Relaxed point defects in Sc2S3 (Fddd)

Each is one defect in a periodic cell, named by the atoms that it adds and removes. Nearby atoms may have rearranged, and its site needn't be the most stable one. Unless it was free, the lattice is the bulk crystal's, which may come from another functional.

Co in place of one Sc atom (CoS36Sc23, charge +3, atomic moments summing to 0.9 μB), loosely relaxed in r2SCAN:
60
Lattice="0 -10.4178 0 0 -5.2089 11.0604 -11.1209 -5.2089 0" pbc="T T T"
Sc -6.504 -9.116 0.902
S -2.817 -6.468 0.95
Sc -2.759 -3.902 0.901
S -6.628 -11.7 0.956
S -2.644 -11.738 0.964
S -6.454 -6.552 0.953
S -10.158 -11.976 1.112
S -10.236 -6.247 1.112
Co -10.196 -14.319 1.298
Sc -4.638 -11.718 2.643
S -8.484 -14.31 2.672
S -4.677 -9.123 2.693
S -0.786 -9.129 2.675
Sc -8.315 -6.535 2.743
Sc -0.958 -6.487 2.743
S -4.593 -3.9 2.688
S -8.29 -9.107 2.762
Sc -4.635 -6.514 2.763
S -0.981 -3.913 2.763
Sc -0.915 -11.775 2.884
Sc -8.35 -11.664 2.881
S -2.869 -11.776 4.525
S -6.407 -11.666 4.529
Sc -6.431 -9.102 4.531
S -6.51 -6.547 4.547
S -2.763 -6.476 4.548
Sc -2.847 -3.922 4.529
S -10.106 -16.876 4.59
S -10.284 -11.78 4.585
Sc -10.195 -14.326 4.672
Sc -8.286 -16.902 6.443
Sc -4.635 -11.714 6.413
Sc -0.982 -6.523 6.442
S -8.377 -14.344 6.472
S -4.672 -14.29 6.452
S -8.177 -9.067 6.502
S -4.599 -9.138 6.451
S -0.887 -9.082 6.48
S -1.09 -3.942 6.49
Sc -10.202 -9.105 7.876
S -10.131 -16.947 8.235
Sc -2.989 -14.345 8.212
S -10.26 -11.694 8.236
Sc -6.279 -9.09 8.216
Sc -10.19 -14.318 8.299
Sc -6.548 -14.283 8.262
S -2.838 -11.776 8.292
S -6.433 -11.66 8.291
Sc -2.725 -9.15 8.261
S -6.618 -16.959 8.4
S -2.653 -6.475 8.398
S -8.348 -14.359 10.094
S -4.71 -14.288 10.056
Sc -4.636 -11.718 10.134
S -4.559 -9.151 10.061
S -0.918 -9.075 10.087
Sc -8.456 -16.878 10.183
Sc -0.818 -6.555 10.186
S -0.135 -14.302 10.309
S -9.135 -9.137 10.311
